Relaxed structures from a DFT study of the fcc Ir(111) / Mo-terminated A15 Mo3Si(001) junction

They can include metastable forms and reference structures, such as a clean host or a free molecule. Learned potentials proposed many of the starting structures, and made any amorphous part.

One of the parted halves (Ir75), relaxed in r2SCAN with the first 30 atoms held:
75
Lattice="9.7853 0 0 0.1885 9.7817 0 0 0 34" pbc="T T F"
Ir 8.245 0.409 6.5
Ir 1.082 1.061 6.5
Ir 3.704 1.713 6.5
Ir 6.326 2.365 6.5
Ir 8.948 3.017 6.5
Ir 1.784 3.669 6.5
Ir 4.406 4.321 6.5
Ir 7.028 4.973 6.5
Ir 9.65 5.626 6.5
Ir 2.487 6.278 6.5
Ir 5.109 6.93 6.5
Ir 7.731 7.582 6.5
Ir 0.567 8.234 6.5
Ir 3.189 8.886 6.5
Ir 5.811 9.538 6.5
Ir 4.114 0.197 8.722
Ir 6.736 0.849 8.722
Ir 9.358 1.501 8.722
Ir 2.195 2.153 8.722
Ir 4.817 2.805 8.722
Ir 7.439 3.457 8.722
Ir 0.276 4.109 8.722
Ir 2.898 4.761 8.722
Ir 5.52 5.413 8.722
Ir 8.142 6.066 8.722
Ir 0.978 6.718 8.722
Ir 3.6 7.37 8.722
Ir 6.222 8.022 8.722
Ir 8.844 8.674 8.722
Ir 1.681 9.326 8.722
Ir 2.607 0.635 10.931
Ir 5.229 1.286 10.931
Ir 7.851 1.938 10.931
Ir 0.687 2.591 10.931
Ir 3.31 3.243 10.931
Ir 5.931 3.895 10.931
Ir 8.553 4.547 10.931
Ir 1.39 5.199 10.931
Ir 4.012 5.851 10.931
Ir 6.634 6.504 10.931
Ir 9.256 7.155 10.931
Ir 2.092 7.808 10.931
Ir 4.714 8.46 10.931
Ir 7.337 9.112 10.931
Ir 9.959 9.764 10.931
Ir 6.342 2.377 13.15
Ir 1.801 3.681 13.149
Ir 7.045 4.986 13.149
Ir 9.667 5.637 13.15
Ir 2.503 6.29 13.15
Ir 0.584 8.246 13.15
Ir 3.206 8.898 13.15
Ir 5.828 9.55 13.15
Ir 8.262 0.421 13.15
Ir 1.099 1.073 13.15
Ir 3.721 1.725 13.151
Ir 8.964 3.029 13.15
Ir 4.423 4.333 13.15
Ir 5.125 6.942 13.15
Ir 7.747 7.594 13.15
Ir 4.135 0.208 15.324
Ir 6.757 0.861 15.323
Ir 9.379 1.512 15.324
Ir 2.216 2.166 15.324
Ir 4.838 2.817 15.325
Ir 7.459 3.47 15.323
Ir 0.296 4.121 15.324
Ir 2.918 4.773 15.324
Ir 5.54 5.426 15.324
Ir 8.162 6.077 15.324
Ir 0.998 6.73 15.324
Ir 3.62 7.382 15.324
Ir 6.242 8.035 15.324
Ir 8.865 8.686 15.324
Ir 1.701 9.338 15.323

One of the parted halves (Mo52Si16), relaxed in r2SCAN with the first 32 atoms held:
68
Lattice="9.7853 0 0 0.1885 9.7817 0 0 0 34" pbc="T T F"
Mo 2.088 0.388 22.393
Mo 6.98 0.388 22.393
Mo 2.131 2.834 22.393
Mo 7.024 2.834 22.393
Si 4.603 4.056 22.393
Si 9.496 4.056 22.393
Mo 2.182 5.279 22.393
Mo 7.075 5.279 22.393
Mo 2.226 7.725 22.393
Mo 7.118 7.725 22.393
Si 4.697 8.947 22.393
Si 9.59 8.947 22.393
Mo 4.556 1.611 23.613
Mo 9.449 1.611 23.613
Mo 4.65 6.502 23.613
Mo 9.543 6.502 23.613
Si 2.11 1.611 24.833
Si 7.002 1.611 24.833
Mo 0.933 4.055 24.833
Mo 3.38 4.058 24.833
Mo 5.826 4.055 24.833
Mo 8.273 4.058 24.833
Si 2.204 6.502 24.833
Si 7.096 6.502 24.833
Mo 1.028 8.945 24.833
Mo 3.474 8.949 24.833
Mo 5.92 8.945 24.833
Mo 8.367 8.949 24.833
Mo 4.556 1.611 26.052
Mo 9.449 1.611 26.052
Mo 4.65 6.502 26.052
Mo 9.543 6.502 26.052
Mo 4.548 1.608 16.414
Mo 9.464 1.609 16.414
Mo 4.662 6.5 16.414
Mo 9.537 6.5 16.414
Si 4.604 4.056 17.368
Si 9.497 4.056 17.367
Si 4.699 8.946 17.366
Si 9.592 8.946 17.367
Mo 2.091 0.382 17.558
Mo 6.983 0.381 17.558
Mo 2.133 2.839 17.559
Mo 7.025 2.84 17.559
Mo 2.184 5.272 17.557
Mo 7.077 5.272 17.557
Mo 2.227 7.731 17.559
Mo 7.12 7.73 17.559
Mo 4.557 1.611 18.717
Mo 9.45 1.611 18.717
Mo 4.651 6.501 18.717
Mo 9.544 6.502 18.718
Si 2.11 1.61 19.943
Si 7.003 1.61 19.942
Mo 0.926 4.053 19.924
Mo 3.389 4.059 19.925
Mo 5.819 4.054 19.924
Mo 8.281 4.059 19.924
Si 2.205 6.501 19.942
Si 7.097 6.501 19.943
Mo 1.021 8.945 19.924
Mo 3.483 8.95 19.924
Mo 5.914 8.945 19.924
Mo 8.375 8.95 19.924
Mo 4.557 1.611 21.174
Mo 9.448 1.611 21.174
Mo 4.65 6.502 21.173
Mo 9.543 6.502 21.174
